Relaxed crystal structures

MnF3 (C2221), relaxed in r2SCAN+U:
{"group": "C222_1", "cell": {"a": 4.977, "b": 8.156, "c": 4.622}, "sites": [["Mn", "4b", 0, 0.333, 0.25], ["F", "4a", 0.3663, 0, 0], ["F", "8c", 0.8448, 0.1784, 0.0143]]}

MnF3 (P6322), relaxed in r2SCAN:
{"group": "P6_322", "cell": {"a": 4.836, "c": 4.586}, "sites": [["Mn", "2c", "1/3", "2/3", 0.25], ["F", "6g", 0.3615, 0, 0]]}

MnF3 (C2/m), relaxed in r2SCAN+U:
{"group": "C2/m", "cell": {"a": 5.511, "b": 8.719, "c": 4.72, "beta": 89.3}, "sites": [["Mn", "4g", 0, 0.3304, 0], ["F", "4i", 0.3797, 0, 0.2161], ["F", "8j", 0.8409, 0.1874, 0.2159]]}
